Relaxed structures from a DFT study of an adlayer of MeCp on Si-terminated ZrSi2(021) (axes c < a < b)

They can include metastable forms and reference structures, such as a clean host or a free molecule. Learned potentials proposed many of the starting structures, and made any amorphous part.

A slab (C18H21Si36Zr18), relaxed in rev-vdW-DF2 with the first 30 atoms held:
93
Lattice="9.9472 0 0 -3.7619 9.2084 0 0 0 27.5" pbc="T T F"
Si 2.498 0.55 6
Si 4.559 3.619 6
Si 6.621 6.689 6
Si 7.399 1.712 6.352
Si -0.487 4.781 6.352
Si 1.575 7.851 6.352
Zr 9.669 0.187 7.045
Zr 1.783 3.256 7.045
Zr 3.845 6.326 7.045
Zr 4.782 1.242 7.301
Zr 6.844 4.311 7.301
Zr -1.041 7.381 7.301
Si -0.833 2.787 7.993
Si 1.229 5.856 7.993
Si 3.291 8.926 7.993
Si 2.007 0.879 8.345
Si 4.068 3.949 8.345
Si 6.13 7.018 8.345
Si 5.917 2.707 9.291
Si -1.969 5.777 9.291
Si 0.093 8.846 9.291
Si 8.756 0.8 9.642
Si 0.871 3.869 9.642
Si 2.932 6.939 9.642
Zr 3.141 2.345 10.335
Zr 5.202 5.414 10.335
Zr -2.683 8.484 10.335
Zr 6.14 0.33 10.591
Zr 8.202 3.4 10.591
Zr 0.316 6.469 10.591
Si 0.506 1.891 11.252
Si 2.554 4.95 11.284
Si 4.63 8.037 11.298
Si 5.442 3.014 11.629
Si -2.429 6.096 11.634
Si -0.391 9.176 11.646
Si 7.278 1.782 12.569
Si -0.617 4.865 12.571
Si 1.457 7.924 12.585
Si 2.268 2.894 13.025
Si -3.536 9.082 13.037
Si 4.332 6.027 13.075
Zr 4.611 1.342 13.613
Zr 6.675 4.421 13.559
Zr -1.208 7.509 13.582
Zr -0.351 2.498 13.836
Zr 1.631 5.516 13.874
Zr 3.734 8.633 13.936
Si 4.001 3.979 14.363
Si 6.136 7.08 14.41
Si 1.869 0.987 14.525
Si 7.066 2.004 14.884
Si 1.153 8.084 14.907
Si -0.872 5.012 15.044
C 3.805 4.228 16.315
C 5.682 7.461 16.292
H 3.433 7.122 16.45
H 4.603 4.972 16.486
C 4.259 7.821 16.545
H 2.021 5.632 16.662
H 5.976 6.484 16.723
H 4.938 2.323 16.829
C 2.488 4.66 16.851
H -2.42 8.617 16.907
C 6.441 8.56 16.915
C 4.053 2.936 16.993
C -1.15 4.841 17.031
H -0.482 3.968 17.134
H 6.816 3.728 17.194
C 4.217 8.991 17.285
H 5.853 0.093 17.436
C 9.333 0.247 17.473
C 7.427 4.566 17.526
C 2.047 3.717 17.74
H 0.245 6.517 17.714
C 3.008 2.637 17.825
C -0.722 6.025 17.811
C 6.784 0.383 17.947
H -0.351 1.176 17.981
H 6.846 1.481 17.986
H 1.134 3.773 18.333
H 3.673 0.708 18.511
C 7.089 5.482 18.486
H 1.91 0.939 18.577
C -1.737 6.399 18.642
C 2.879 1.441 18.711
H 6.722 0.029 18.991
H 5.123 4.752 18.996
H 5.295 6.528 19.069
C 5.811 5.57 19.258
H -1.729 7.253 19.322
H 2.943 1.73 19.774
H 6.002 5.524 20.342

A slab (C18H21Si36Zr18), relaxed in rev-vdW-DF2 with the first 30 atoms held:
93
Lattice="9.9472 0 0 -3.7619 9.2084 0 0 0 27.5" pbc="T T F"
Si 2.498 0.55 6
Si 4.559 3.619 6
Si 6.621 6.689 6
Si 7.399 1.712 6.352
Si -0.487 4.781 6.352
Si 1.575 7.851 6.352
Zr 9.669 0.187 7.045
Zr 1.783 3.256 7.045
Zr 3.845 6.326 7.045
Zr 4.782 1.242 7.301
Zr 6.844 4.311 7.301
Zr -1.041 7.381 7.301
Si -0.833 2.787 7.993
Si 1.229 5.856 7.993
Si 3.291 8.926 7.993
Si 2.007 0.879 8.345
Si 4.068 3.949 8.345
Si 6.13 7.018 8.345
Si 5.917 2.707 9.291
Si -1.969 5.777 9.291
Si 0.093 8.846 9.291
Si 8.756 0.8 9.642
Si 0.871 3.869 9.642
Si 2.932 6.939 9.642
Zr 3.141 2.345 10.335
Zr 5.202 5.414 10.335
Zr -2.683 8.484 10.335
Zr 6.14 0.33 10.591
Zr 8.202 3.4 10.591
Zr 0.316 6.469 10.591
Si 0.506 1.891 11.252
Si 2.554 4.95 11.285
Si 4.63 8.037 11.298
Si 5.442 3.015 11.628
Si -2.43 6.097 11.634
Si -0.391 9.176 11.646
Si 7.277 1.783 12.569
Si -0.618 4.866 12.572
Si 1.457 7.924 12.585
Si 2.266 2.895 13.025
Si -3.537 9.083 13.036
Si 4.331 6.028 13.075
Zr 4.61 1.343 13.612
Zr 6.674 4.422 13.559
Zr -1.209 7.51 13.581
Zr -0.353 2.499 13.836
Zr 1.629 5.516 13.876
Zr 3.732 8.635 13.936
Si 4 3.98 14.362
Si 6.135 7.082 14.409
Si 1.868 0.988 14.525
Si 7.063 2.006 14.884
Si 1.152 8.086 14.906
Si -0.875 5.013 15.044
C 3.798 4.238 16.311
C 5.678 7.47 16.289
H 3.431 7.128 16.45
H 4.597 4.981 16.482
C 4.255 7.829 16.543
H 2.017 5.649 16.648
H 5.972 6.494 16.723
H 4.925 2.333 16.838
C 2.481 4.676 16.842
H -2.425 8.63 16.904
C 6.437 8.57 16.912
C 4.041 2.949 16.997
C -1.16 4.847 17.03
H -0.496 3.972 17.137
H 6.802 3.74 17.193
C 4.212 8.999 17.282
H 5.846 0.096 17.436
C 9.327 0.257 17.469
C 7.415 4.576 17.524
C 2.036 3.74 17.736
H 0.238 6.521 17.711
C 2.994 2.658 17.829
C -0.73 6.031 17.809
C 6.778 0.388 17.944
H -0.359 1.187 17.976
H 6.837 1.487 17.981
H 1.123 3.802 18.328
H 3.66 0.738 18.54
C 7.079 5.494 18.483
H 1.895 0.958 18.577
C -1.745 6.409 18.638
C 2.859 1.468 18.723
H 6.718 0.036 18.989
H 5.109 4.773 18.991
H 5.288 6.548 19.064
C 5.8 5.587 19.253
H -1.736 7.265 19.315
H 2.904 1.766 19.783
H 5.99 5.54 20.338

A slab (C24H28Si36Zr18), relaxed in rev-vdW-DF2 with the first 30 atoms held:
106
Lattice="9.9472 0 0 -3.7619 9.2084 0 0 0 27.5" pbc="T T F"
Si 2.498 0.55 6
Si 4.559 3.619 6
Si 6.621 6.689 6
Si 7.399 1.712 6.352
Si -0.487 4.781 6.352
Si 1.575 7.851 6.352
Zr 9.669 0.187 7.045
Zr 1.783 3.256 7.045
Zr 3.845 6.326 7.045
Zr 4.782 1.242 7.301
Zr 6.844 4.311 7.301
Zr -1.041 7.381 7.301
Si -0.833 2.787 7.993
Si 1.229 5.856 7.993
Si 3.291 8.926 7.993
Si 2.007 0.879 8.345
Si 4.068 3.949 8.345
Si 6.13 7.018 8.345
Si 5.917 2.707 9.291
Si -1.969 5.777 9.291
Si 0.093 8.846 9.291
Si 8.756 0.8 9.642
Si 0.871 3.869 9.642
Si 2.932 6.939 9.642
Zr 3.141 2.345 10.335
Zr 5.202 5.414 10.335
Zr -2.683 8.484 10.335
Zr 6.14 0.33 10.591
Zr 8.202 3.4 10.591
Zr 0.316 6.469 10.591
Si 0.519 1.893 11.268
Si 2.562 4.952 11.251
Si 4.633 8.05 11.258
Si 5.458 3.003 11.649
Si -2.433 6.107 11.639
Si -0.365 9.164 11.663
Si 7.288 1.806 12.577
Si -0.611 4.864 12.57
Si 1.439 7.93 12.604
Si 2.248 2.921 12.955
Si 4.317 6.067 12.985
Si -3.613 9.07 12.982
Zr 6.677 4.459 13.583
Zr -1.241 7.511 13.629
Zr 4.623 1.347 13.68
Zr -0.378 2.48 13.819
Zr 1.675 5.534 13.818
Zr 3.714 8.651 13.864
Si 4.017 4.013 14.222
Si 6.019 7.102 14.44
Si 1.968 0.964 14.503
Si -0.848 5.011 14.913
Si 7.096 1.968 15.063
Si 1.267 7.952 15.104
C 3.515 2.061 15.877
H 4.064 8.273 15.938
H 4.476 1.523 16.051
C 3.526 3.547 16.055
C 5.066 7.737 16.071
H 0.142 0.344 16.505
C 2.264 1.561 16.474
H 4.449 3.855 16.58
H 4.077 5.805 16.724
H -1.526 7.621 16.707
C 2.293 3.857 16.805
H 8.282 2.779 16.947
C 5.963 8.602 16.88
H 2.261 0.594 16.987
C 7.245 2.429 17.04
C 4.772 6.596 16.979
C 0.689 8.088 17.031
C 1.616 2.722 17.119
H 2.024 4.859 17.15
C -0.602 7.398 17.242
H 0.66 9.18 17.175
H 6.316 4.479 17.306
C 6.341 3.438 17.626
H 7.578 0.293 17.732
C 7.028 1.222 17.853
H -0.195 1.817 17.921
C 1.596 7.441 18.008
C 0.507 2.635 18.116
C 6.171 8.038 18.108
H -0.052 3.579 18.17
C -0.449 6.439 18.202
C 5.436 6.787 18.152
H 2.629 7.733 18.181
C 5.611 2.859 18.635
H -1.228 5.757 18.552
C 0.916 6.489 18.714
C 6.038 1.477 18.758
H 1.53 0.074 18.991
H 5.432 6.12 19.014
H 0.926 2.442 19.12
H 4.15 4.399 19.067
C -3.017 8.573 19.282
H 5.617 0.761 19.467
C 4.535 3.46 19.483
H 3.681 2.769 19.578
H 1.524 4.622 19.636
H -2.537 7.759 19.843
C 1.443 5.696 19.867
H -3.703 9.094 19.973
H 2.44 6.051 20.163
H 4.894 3.662 20.508
H 0.777 5.782 20.741

A slab (C24H28Si36Zr18), relaxed in rev-vdW-DF2 with the first 30 atoms held:
106
Lattice="9.9472 0 0 -3.7619 9.2084 0 0 0 27.5" pbc="T T F"
Si 2.498 0.55 6
Si 4.559 3.619 6
Si 6.621 6.689 6
Si 7.399 1.712 6.352
Si -0.487 4.781 6.352
Si 1.575 7.851 6.352
Zr 9.669 0.187 7.045
Zr 1.783 3.256 7.045
Zr 3.845 6.326 7.045
Zr 4.782 1.242 7.301
Zr 6.844 4.311 7.301
Zr -1.041 7.381 7.301
Si -0.833 2.787 7.993
Si 1.229 5.856 7.993
Si 3.291 8.926 7.993
Si 2.007 0.879 8.345
Si 4.068 3.949 8.345
Si 6.13 7.018 8.345
Si 5.917 2.707 9.291
Si -1.969 5.777 9.291
Si 0.093 8.846 9.291
Si 8.756 0.8 9.642
Si 0.871 3.869 9.642
Si 2.932 6.939 9.642
Zr 3.141 2.345 10.335
Zr 5.202 5.414 10.335
Zr -2.683 8.484 10.335
Zr 6.14 0.33 10.591
Zr 8.202 3.4 10.591
Zr 0.316 6.469 10.591
Si 0.514 1.887 11.25
Si 2.567 4.953 11.281
Si 4.629 8.037 11.257
Si -2.443 6.104 11.64
Si 5.454 3.008 11.653
Si -0.397 9.173 11.66
Si 7.299 1.808 12.578
Si -0.616 4.864 12.559
Si 1.433 7.931 12.606
Si 2.291 2.891 13.031
Si -3.529 9.083 12.989
Si 4.322 5.999 13.085
Zr 4.615 1.344 13.617
Zr 6.677 4.449 13.608
Zr -1.233 7.5 13.607
Zr -0.351 2.454 13.807
Zr 1.674 5.528 13.839
Zr 3.74 8.653 13.856
Si 4.004 3.945 14.435
Si 1.897 0.955 14.475
Si 6.04 7.129 14.453
Si -0.838 4.987 14.888
Si 7.04 1.947 15.031
Si 1.289 7.982 15.054
H 4.628 8.938 15.774
C 5.214 7.979 16.056
C 3.678 3.984 16.386
H -1.664 7.484 16.423
H 3.478 6.608 16.545
H 8.689 2.58 16.643
H 0.771 0.074 16.75
H 3.916 0.197 16.71
H 4.432 4.739 16.678
H 4.933 2.141 16.847
H 1.783 5.239 16.76
C 0.41 8.344 16.826
C 7.617 2.459 16.892
C 2.311 4.289 16.893
C 4.373 7.1 16.907
C 3.984 2.659 16.972
C -0.745 7.443 17.005
C 6.213 8.534 17.024
H 7.073 4.671 17.102
C 7.056 3.672 17.541
H 7.714 0.354 17.75
C 2.925 2.251 17.725
C 1.879 3.255 17.687
C 7.383 1.38 17.876
C 1.309 7.996 17.944
C -0.508 6.616 18.068
H -0.11 3.908 18.224
C 4.835 7.133 18.186
H 2.244 8.501 18.154
H 2.866 1.324 18.299
H 0.146 2.146 18.315
C 5.986 8.021 18.267
H -1.182 5.841 18.437
C 0.618 3.128 18.474
C 0.771 6.964 18.665
C 6.543 3.33 18.761
C 6.736 1.9 18.954
H 4.387 6.61 19.031
H -2.387 9.027 19.335
C -3.226 8.345 19.526
H 0.83 3.194 19.556
H 6.101 5.265 19.588
H 1.878 5.37 19.605
H 4.772 4.087 19.717
H 6.408 1.349 19.837
C 5.869 4.208 19.763
C 1.373 6.315 19.872
H -2.816 7.438 20
H 2.12 6.971 20.341
H 6.047 8.819 20.26
H 0.607 6.073 20.624
H 6.18 3.948 20.787

A slab (C24H28Si36Zr18), relaxed in rev-vdW-DF2 with the first 30 atoms held:
106
Lattice="9.9472 0 0 -3.7619 9.2084 0 0 0 27.5" pbc="T T F"
Si 2.498 0.55 6
Si 4.559 3.619 6
Si 6.621 6.689 6
Si 7.399 1.712 6.352
Si -0.487 4.781 6.352
Si 1.575 7.851 6.352
Zr 9.669 0.187 7.045
Zr 1.783 3.256 7.045
Zr 3.845 6.326 7.045
Zr 4.782 1.242 7.301
Zr 6.844 4.311 7.301
Zr -1.041 7.381 7.301
Si -0.833 2.787 7.993
Si 1.229 5.856 7.993
Si 3.291 8.926 7.993
Si 2.007 0.879 8.345
Si 4.068 3.949 8.345
Si 6.13 7.018 8.345
Si 5.917 2.707 9.291
Si -1.969 5.777 9.291
Si 0.093 8.846 9.291
Si 8.756 0.8 9.642
Si 0.871 3.869 9.642
Si 2.932 6.939 9.642
Zr 3.141 2.345 10.335
Zr 5.202 5.414 10.335
Zr -2.683 8.484 10.335
Zr 6.14 0.33 10.591
Zr 8.202 3.4 10.591
Zr 0.316 6.469 10.591
Si 2.562 4.953 11.249
Si 0.518 1.891 11.267
Si 4.633 8.05 11.262
Si 5.459 3.001 11.647
Si -2.433 6.108 11.637
Si -0.363 9.164 11.665
Si 7.287 1.802 12.578
Si -0.611 4.867 12.572
Si 1.443 7.927 12.603
Si 2.247 2.921 12.948
Si 4.316 6.07 12.979
Si -3.614 9.062 12.993
Zr 6.678 4.456 13.579
Zr -1.24 7.512 13.629
Zr 4.626 1.351 13.682
Zr -0.378 2.485 13.813
Zr 1.679 5.53 13.821
Zr 3.709 8.645 13.871
Si 4.02 4.015 14.206
Si 6.024 7.082 14.448
Si 1.974 0.971 14.497
Si -0.853 5.013 14.915
Si 7.099 1.97 15.065
Si 1.26 7.954 15.103
C 3.518 2.105 15.871
H 3.995 8.035 15.944
C 3.504 3.595 16.039
H 4.482 1.579 16.059
C 5.079 7.707 16.096
H -0.056 0.495 16.183
C 2.265 1.592 16.457
H 4.416 3.923 16.566
C 5.919 8.771 16.695
C 2.263 3.892 16.78
H -1.503 7.648 16.758
H 2.267 0.629 16.98
C 7.235 2.436 17.047
H 8.266 2.806 16.965
C 0.722 8.088 17.034
C 1.603 2.746 17.099
H 1.992 4.89 17.134
H 4.389 5.788 17.099
C 5.016 6.671 17.17
H 0.709 9.181 17.175
H 6.263 4.463 17.303
C -0.578 7.426 17.289
C 6.297 3.42 17.621
H 7.59 0.299 17.723
C 7.022 1.217 17.843
H -0.207 1.841 17.9
C 6.321 8.38 17.934
C 1.641 7.436 18
C 0.518 2.632 18.118
H 2.686 7.705 18.14
H -0.019 3.583 18.241
C 5.759 7.081 18.247
C -0.422 6.487 18.268
C 5.55 2.814 18.601
H -2.983 8.935 18.616
C 6.004 1.442 18.724
H -1.202 5.826 18.651
C 0.957 6.515 18.742
H 4.081 4.343 19.045
H 0.963 2.373 19.098
H 5.579 0.711 19.415
H 3.565 2.684 19.408
C 4.427 3.372 19.417
H 6.367 5.39 19.46
C 5.974 6.411 19.571
H 1.524 4.644 19.679
C 1.49 5.724 19.894
H 5.036 6.338 20.143
H 2.508 6.047 20.155
H 6.688 6.986 20.177
H 4.722 3.5 20.473
H 0.853 5.85 20.784

A slab (C24H28Si36Zr18), relaxed in rev-vdW-DF2 with the first 30 atoms held:
106
Lattice="9.9472 0 0 -3.7619 9.2084 0 0 0 27.5" pbc="T T F"
Si 2.498 0.55 6
Si 4.559 3.619 6
Si 6.621 6.689 6
Si 7.399 1.712 6.352
Si -0.487 4.781 6.352
Si 1.575 7.851 6.352
Zr 9.669 0.187 7.045
Zr 1.783 3.256 7.045
Zr 3.845 6.326 7.045
Zr 4.782 1.242 7.301
Zr 6.844 4.311 7.301
Zr -1.041 7.381 7.301
Si -0.833 2.787 7.993
Si 1.229 5.856 7.993
Si 3.291 8.926 7.993
Si 2.007 0.879 8.345
Si 4.068 3.949 8.345
Si 6.13 7.018 8.345
Si 5.917 2.707 9.291
Si -1.969 5.777 9.291
Si 0.093 8.846 9.291
Si 8.756 0.8 9.642
Si 0.871 3.869 9.642
Si 2.932 6.939 9.642
Zr 3.141 2.345 10.335
Zr 5.202 5.414 10.335
Zr -2.683 8.484 10.335
Zr 6.14 0.33 10.591
Zr 8.202 3.4 10.591
Zr 0.316 6.469 10.591
Si 0.511 1.888 11.265
Si 2.563 4.949 11.253
Si 4.625 8.04 11.262
Si 5.455 3.003 11.65
Si -2.436 6.108 11.638
Si -0.366 9.159 11.66
Si 7.269 1.802 12.589
Si -0.607 4.866 12.555
Si 1.442 7.914 12.599
Si 2.262 2.913 12.973
Si 4.326 6.065 12.986
Si -3.612 9.076 13.008
Zr 6.685 4.453 13.584
Zr -1.247 7.509 13.63
Zr 4.629 1.335 13.668
Zr -0.404 2.49 13.817
Zr 1.686 5.524 13.825
Zr 3.707 8.648 13.877
Si 4.054 3.99 14.251
Si 1.93 0.962 14.434
Si 6.011 7.096 14.464
Si -0.84 5.029 14.888
Si 7.087 1.989 15.107
Si 1.26 7.944 15.087
C 3.692 2.154 15.915
H 4.039 8.236 15.947
H 4.605 1.567 16.134
C 3.725 3.624 16.139
C 5.073 7.768 16.099
C 2.357 1.664 16.317
H 0.092 0.439 16.428
H -0.349 2.445 16.448
H -1.67 7.779 16.519
H 4.639 3.971 16.637
C 2.431 3.959 16.747
H 2.312 0.736 16.904
C 1.66 2.85 16.865
H 4.161 5.84 16.876
C 5.926 8.719 16.861
C 0.554 8.017 16.981
H 2.125 4.963 17.052
C 4.819 6.675 17.079
C -0.795 7.43 17.072
C 7.022 2.232 17.157
H 8.103 2.362 17.231
H 0.601 9.102 17.162
C 0.258 2.82 17.305
H -0.128 3.816 17.553
H 6.44 4.389 17.589
H 6.971 0.028 17.669
C 6.304 3.334 17.834
C 6.58 1.022 17.867
C -0.787 6.415 17.991
C 1.339 7.25 17.974
H 0.07 2.124 18.137
C 6.152 8.242 18.119
C 5.463 6.966 18.241
H 2.382 7.434 18.224
H -1.642 5.792 18.264
C 0.538 6.321 18.583
C 5.659 1.373 18.813
C 5.486 2.815 18.805
H 1.376 0.483 18.901
H 5.474 6.357 19.145
C -3.026 8.865 19.24
H 0.899 4.357 19.435
H 4.374 4.575 19.39
H 5.135 0.69 19.485
H 3.537 3.04 19.683
C 4.524 3.532 19.699
C 0.925 5.422 19.715
H -2.377 8.124 19.731
H 0.048 0.052 20.007
H 1.942 5.648 20.066
H 0.235 5.543 20.565
H 4.866 3.532 20.748

A slab (C30H35Si36Zr18), relaxed in rev-vdW-DF2 with the first 30 atoms held:
119
Lattice="9.9472 0 0 -3.7619 9.2084 0 0 0 27.5" pbc="T T F"
Si 2.498 0.55 6
Si 4.559 3.619 6
Si 6.621 6.689 6
Si 7.399 1.712 6.352
Si -0.487 4.781 6.352
Si 1.575 7.851 6.352
Zr 9.669 0.187 7.045
Zr 1.783 3.256 7.045
Zr 3.845 6.326 7.045
Zr 4.782 1.242 7.301
Zr 6.844 4.311 7.301
Zr -1.041 7.381 7.301
Si -0.833 2.787 7.993
Si 1.229 5.856 7.993
Si 3.291 8.926 7.993
Si 2.007 0.879 8.345
Si 4.068 3.949 8.345
Si 6.13 7.018 8.345
Si 5.917 2.707 9.291
Si -1.969 5.777 9.291
Si 0.093 8.846 9.291
Si 8.756 0.8 9.642
Si 0.871 3.869 9.642
Si 2.932 6.939 9.642
Zr 3.141 2.345 10.335
Zr 5.202 5.414 10.335
Zr -2.683 8.484 10.335
Zr 6.14 0.33 10.591
Zr 8.202 3.4 10.591
Zr 0.316 6.469 10.591
Si 2.572 4.957 11.245
Si 0.501 1.893 11.266
Si 4.628 8.032 11.253
Si 5.444 3.014 11.647
Si -2.422 6.089 11.646
Si -0.359 9.153 11.652
Si 7.278 1.795 12.622
Si -0.601 4.874 12.607
Si 1.465 7.938 12.608
Si 2.253 2.89 12.986
Si 4.371 6.011 12.958
Si -3.536 9.078 13.083
Zr 4.62 1.355 13.604
Zr 6.674 4.415 13.568
Zr -1.202 7.508 13.621
Zr 1.707 5.53 13.81
Zr 3.755 8.576 13.841
Zr -0.383 2.492 13.868
Si 4.009 3.993 14.271
Si 6.112 7.046 14.425
Si 1.982 0.956 14.514
Si 7.059 1.823 15.117
Si -0.888 4.972 15.07
Si 1.214 7.981 15.105
H 3.885 7.125 15.621
H 2.024 3.899 15.868
H 0.066 1.969 15.985
C 4.966 7.193 16.017
C 1.19 1.782 16.137
H 5.233 4.944 16.32
C 1.849 3.062 16.54
H 4.532 3.129 16.78
H 7.226 3.444 16.823
C 5.124 5.917 16.782
H 8.543 0.065 16.881
H 0.321 5.759 16.949
H 2.398 8.938 16.93
C 6.709 2.465 16.967
C -0.732 5.384 16.982
C 1.54 8.236 17.034
C 4.958 8.221 17.082
H -1.675 7.432 17.328
C 1.182 1.012 17.432
C 5.328 2.77 17.425
H 2.74 6.324 17.436
H 0.775 0.009 17.526
H 3.767 0.565 17.695
H -0.31 3.258 17.701
C -1.5 6.429 17.712
C 2.006 7.043 17.798
C 2.131 3.046 17.862
C -0.739 4.226 17.917
C 0.572 8.886 17.95
C 5.144 6.192 18.109
C 7.344 1.866 18.184
H 8.394 1.595 18.253
C 4.987 7.619 18.311
C 1.694 1.783 18.433
H 2.574 3.87 18.421
C 5.234 2.513 18.752
H 5.258 5.45 18.899
C -1.771 5.979 18.972
C -1.328 4.603 19.078
C 1.472 7.075 19.053
C 0.58 8.224 19.136
C 6.487 1.966 19.24
H 4.355 2.67 19.377
C 4.74 8.263 19.636
H 3.686 8.569 19.696
H 5.35 9.168 19.779
C 1.773 1.477 19.893
H -2.648 7.729 19.86
H -1.459 3.98 19.965
H 2.606 5.48 19.959
H 0.003 8.487 20.024
H 1.334 0.501 20.134
C -2.31 6.727 20.141
C 1.767 6.152 20.193
H 2.813 1.477 20.256
H 0.894 5.529 20.445
H 1.233 2.249 20.469
H 4.943 7.575 20.466
H 6.794 6.194 20.612
C 6.736 1.704 20.691
H 7.79 1.482 20.902
H -1.533 6.834 20.919
H 6.127 0.859 21.059
H 2.036 6.722 21.098
H 6.449 2.585 21.289

A slab (C30H35Si36Zr18), relaxed in rev-vdW-DF2 with the first 30 atoms held:
119
Lattice="9.9472 0 0 -3.7619 9.2084 0 0 0 27.5" pbc="T T F"
Si 2.498 0.55 6
Si 4.559 3.619 6
Si 6.621 6.689 6
Si 7.399 1.712 6.352
Si -0.487 4.781 6.352
Si 1.575 7.851 6.352
Zr 9.669 0.187 7.045
Zr 1.783 3.256 7.045
Zr 3.845 6.326 7.045
Zr 4.782 1.242 7.301
Zr 6.844 4.311 7.301
Zr -1.041 7.381 7.301
Si -0.833 2.787 7.993
Si 1.229 5.856 7.993
Si 3.291 8.926 7.993
Si 2.007 0.879 8.345
Si 4.068 3.949 8.345
Si 6.13 7.018 8.345
Si 5.917 2.707 9.291
Si -1.969 5.777 9.291
Si 0.093 8.846 9.291
Si 8.756 0.8 9.642
Si 0.871 3.869 9.642
Si 2.932 6.939 9.642
Zr 3.141 2.345 10.335
Zr 5.202 5.414 10.335
Zr -2.683 8.484 10.335
Zr 6.14 0.33 10.591
Zr 8.202 3.4 10.591
Zr 0.316 6.469 10.591
Si 2.574 4.953 11.242
Si 0.508 1.887 11.264
Si 4.63 8.026 11.252
Si 5.439 3.029 11.644
Si -2.426 6.107 11.657
Si -0.376 9.14 11.664
Si 7.299 1.811 12.59
Si -0.594 4.881 12.584
Si 1.47 7.942 12.595
Si 2.257 2.87 12.99
Si 4.35 5.992 12.96
Si -3.526 9.045 13.119
Zr 4.618 1.366 13.574
Zr 6.66 4.42 13.571
Zr -1.198 7.476 13.718
Zr -0.367 2.481 13.847
Zr 1.712 5.526 13.797
Zr 3.761 8.603 13.824
Si 3.999 3.965 14.275
Si 1.994 0.915 14.53
Si 5.996 7.008 14.508
Si 7.083 1.871 15.015
Si -0.838 4.949 14.989
Si 1.325 7.997 15.066
H 3.669 7.393 15.652
H 2.073 3.756 15.848
H 0.07 1.81 15.952
C 4.742 7.267 16.074
C 1.187 1.676 16.169
H -0.847 7.293 16.162
H 6.77 4.013 16.254
H 4.452 5.01 16.358
C -1.004 6.247 16.541
C 1.789 2.988 16.56
C 6.767 2.972 16.655
H 5.973 0.242 16.761
C 4.606 5.977 16.827
H 3.407 0.886 16.93
H 1.151 5.561 16.88
C 1.425 8.692 16.938
H 8.688 0.129 16.994
H -0.972 2.876 17.249
H 4.563 2.89 17.23
C 4.921 8.263 17.16
C 0.141 5.638 17.27
H 6.871 6.644 17.308
C 3.95 0.114 17.462
C 1.085 0.972 17.502
C 7.94 2.726 17.539
C 5.598 2.761 17.541
C -2.116 6.184 17.49
H -3.015 9.157 17.617
C 1.934 3.052 17.904
H 2.679 7.107 17.981
C 1.845 7.79 18.034
C 4.7 6.222 18.157
C 4.889 7.644 18.379
C 1.436 1.827 18.504
H 2.347 3.9 18.456
C -0.319 5.181 18.47
C -1.694 5.581 18.648
C -0.058 8.841 18.709
C 6.033 2.431 18.793
C 7.486 2.379 18.771
H 4.629 5.464 18.939
C 0.998 7.922 19.091
H 0.254 4.626 19.211
H -0.894 9.095 19.352
H 8.105 2.156 19.641
H 8.823 0.151 19.653
C 4.922 8.277 19.727
H 4.155 2.406 19.828
H 6.476 5.117 19.793
C 7.522 5.407 19.943
C 1.31 1.635 19.983
C 5.218 2.222 20.024
H 1.038 0.605 20.247
H 3.973 8.094 20.259
H 5.319 1.192 20.404
H 0.524 2.299 20.385
H 1.92 6.522 20.444
C 1.093 7.247 20.418
H 5.729 7.854 20.351
H 2.239 1.893 20.513
H -2.418 6.345 20.525
H 8.002 4.635 20.563
H 0.161 6.711 20.662
H 5.549 2.9 20.831
H 1.257 7.979 21.229
